Relaxed surfaces of CaLa2Sb2 (P4/mbm)

Miller indices refer to the conventional cell with roughly a = 8.6 Å, c = 4.4 Å. A slab's termination, or an adsorbate's site, needn't be the most stable one. Unless it was free, the lattice is the bulk crystal's, which may come from another functional.

A (100) slab with Ca beyond the crystal's formula (4 Ca, 6 La and 6 Sb atoms), relaxed in r2SCAN+rVV10:
16
Lattice="4.4142 0 0 0 8.5391 0 0 0 28.4486" pbc="T T F"
Ca 0 4.385 7.853
Sb 0 7.313 9.116
La 2.207 1.141 9.221
Sb 0 2.947 10.742
La 2.207 5.592 10.789
Ca 0 8.522 12.127
La 2.207 2.954 13.362
Sb 0 5.557 13.382
Sb 0 1.287 15.066
La 2.207 7.224 15.086
Ca 0 4.253 16.322
La 2.207 1.323 17.66
Sb 0 7.216 17.707
La 2.207 5.41 19.227
Sb 0 3.044 19.333
Ca 0 0.115 20.595

A (100) slab (8 Ca, 16 La and 16 Sb atoms), relaxed in r2SCAN+rVV10:
40
Lattice="4.4142 0 0 0 17.0782 0 0 0 32.7182" pbc="T T F"
Ca 0 12.908 7.879
Sb 0 15.816 9.143
Sb 0 7.391 9.195
La 2.207 9.691 9.24
La 2.207 1.05 9.296
Sb 0 2.92 10.651
La 2.207 5.596 10.674
Sb 0 11.517 10.776
La 2.207 14.116 10.838
Ca 0 8.551 12.146
Ca 0 17.059 12.143
La 2.207 2.981 13.3
Sb 0 5.566 13.335
La 2.207 11.511 13.408
Sb 0 14.108 13.427
Sb 0 1.32 15.033
La 2.207 7.236 15.049
Sb 0 9.85 15.08
La 2.207 15.775 15.094
Ca 0 4.273 16.317
Ca 0 12.805 16.402
La 2.207 1.304 17.624
Sb 0 7.228 17.639
La 2.207 9.842 17.67
Sb 0 15.759 17.685
Sb 0 2.97 19.291
La 2.207 5.567 19.31
Sb 0 11.512 19.383
La 2.207 14.097 19.418
Ca 0 0.019 20.575
Ca 0 8.527 20.572
La 2.207 2.962 21.88
Sb 0 5.561 21.942
La 2.207 11.482 22.044
Sb 0 14.158 22.068
La 2.207 16.028 23.422
La 2.207 7.387 23.478
Sb 0 9.687 23.523
Sb 0 1.262 23.575
Ca 0 4.17 24.839

A (100) slab with Ca4La2 beyond the crystal's formula (8 Ca, 10 La and 8 Sb atoms), relaxed in r2SCAN+rVV10:
26
Lattice="4.4142 0 0 0 17.0782 0 0 0 32.7182" pbc="T T F"
Ca 0 1.001 10.462
La 2.207 15.191 10.777
Ca 0 12.617 12.035
Ca 0 4.366 12.259
Sb 0 15.824 13.155
Sb 0 7.278 13.435
La 2.207 1.286 13.512
La 2.207 9.626 13.472
Sb 0 11.472 14.969
La 2.207 14.131 14.953
Sb 0 2.996 15.172
La 2.207 5.601 15.178
Ca 0 0 16.359
Ca 0 8.539 16.359
La 2.207 11.477 17.541
Sb 0 14.082 17.546
Sb 0 5.606 17.749
La 2.207 2.947 17.765
La 2.207 7.452 19.246
La 2.207 15.793 19.206
Sb 0 9.8 19.283
Sb 0 1.255 19.563
Ca 0 12.712 20.459
Ca 0 4.461 20.684
La 2.207 1.888 21.941
Ca 0 16.077 22.257

A (100) slab with La2Sb2 beyond the crystal's formula (2 Ca, 6 La and 6 Sb atoms), relaxed in r2SCAN+rVV10:
14
Lattice="4.4142 0 0 0 8.5391 0 0 0 25.8504" pbc="T T F"
Sb 0 7.355 7.913
La 2.207 1.081 8.006
Sb 0 2.959 9.404
La 2.207 5.594 9.426
Ca 0 0.016 10.861
La 2.207 2.995 12.034
Sb 0 5.603 12.075
Sb 0 1.334 13.775
La 2.207 7.264 13.816
Ca 0 4.285 14.989
La 2.207 1.325 16.424
Sb 0 7.228 16.447
La 2.207 5.351 17.844
Sb 0 3.086 17.937

A (100) slab with La2 beyond the crystal's formula (6 Ca, 14 La and 12 Sb atoms), relaxed in r2SCAN+rVV10:
32
Lattice="4.4142 0 0 0 17.0782 0 0 0 30.1199" pbc="T T F"
Sb 0 13.998 7.903
La 2.207 11.713 8.033
Sb 0 9.778 9.359
La 2.207 15.604 9.496
La 2.207 7.299 9.7
Ca 0 4.14 10.681
Ca 0 12.77 10.86
Sb 0 15.853 11.981
Sb 0 7.174 12.083
La 2.207 9.837 12.084
La 2.207 1.26 12.288
La 2.207 14.121 13.73
Sb 0 2.976 13.791
La 2.207 5.55 13.774
Sb 0 11.509 13.756
Ca 0 0 15.06
Ca 0 8.539 15.06
La 2.207 11.529 16.346
Sb 0 14.102 16.329
La 2.207 2.957 16.39
Sb 0 5.569 16.364
La 2.207 15.818 17.832
La 2.207 7.241 18.036
Sb 0 9.904 18.037
Sb 0 1.226 18.139
Ca 0 4.308 19.26
Ca 0 12.938 19.439
La 2.207 9.779 20.42
La 2.207 1.474 20.624
Sb 0 7.3 20.761
La 2.207 5.365 22.087
Sb 0 3.08 22.217

A (100) slab with La2 beyond the crystal's formula (6 Ca, 14 La and 12 Sb atoms), relaxed in r2SCAN+rVV10:
32
Lattice="4.4142 0 0 0 17.0782 0 0 0 28.4486" pbc="T T F"
La 0 8.441 7.901
Ca 0 16.957 7.855
Sb 0 5.498 9.079
Sb 0 14.033 9.117
La 2.207 3.113 9.197
La 2.207 11.665 9.203
Sb 0 1.324 10.735
Sb 0 9.841 10.745
La 2.207 7.235 10.813
La 2.207 15.753 10.789
Ca 0 4.279 12.107
Ca 0 12.823 12.124
La 2.207 1.318 13.349
Sb 0 7.264 13.384
La 2.207 9.863 13.387
Sb 0 15.792 13.379
Sb 0 2.988 15.055
La 2.207 5.585 15.061
Sb 0 11.528 15.072
La 2.207 14.135 15.095
Ca 0 0.009 16.325
Ca 0 8.554 16.335
La 2.207 2.96 17.626
Sb 0 5.568 17.699
La 2.207 11.489 17.663
Sb 0 14.134 17.712
La 2.207 7.393 19.242
La 2.207 15.923 19.248
Sb 0 9.764 19.334
Sb 0 1.229 19.361
La 0 4.167 20.543
Ca 0 12.691 20.594

A (100) slab with CaSb2 beyond the crystal's formula (6 Ca, 10 La and 12 Sb atoms), relaxed in r2SCAN+rVV10:
28
Lattice="8.5391 0 0 0 8.8284 0 0 0 25.8504" pbc="T T F"
Sb 5.449 -0.001 7.936
Sb 5.449 4.415 7.936
La 3.19 6.621 7.938
Ca 3.225 2.207 8.073
Sb 1.339 0.008 9.4
La 7.245 2.207 9.389
Sb 1.339 4.406 9.4
La 7.221 6.621 9.396
Ca 4.245 4.44 10.849
Ca 4.245 8.802 10.849
La 1.242 2.207 12.027
La 1.251 6.621 11.998
Sb 7.182 0 12.089
Sb 7.182 4.414 12.089
Sb 2.913 0 13.761
La 5.512 2.207 13.823
Sb 2.913 4.414 13.761
La 5.52 6.621 13.852
Ca 8.515 4.44 15.001
Ca 8.515 8.802 15.001
Sb 5.609 0.008 16.451
La 2.975 2.207 16.462
Sb 5.609 4.406 16.451
La 2.951 6.621 16.454
Ca 7.494 2.207 17.777
Sb 1.18 -0.001 17.914
Sb 1.18 4.415 17.914
La 7.46 6.621 17.912
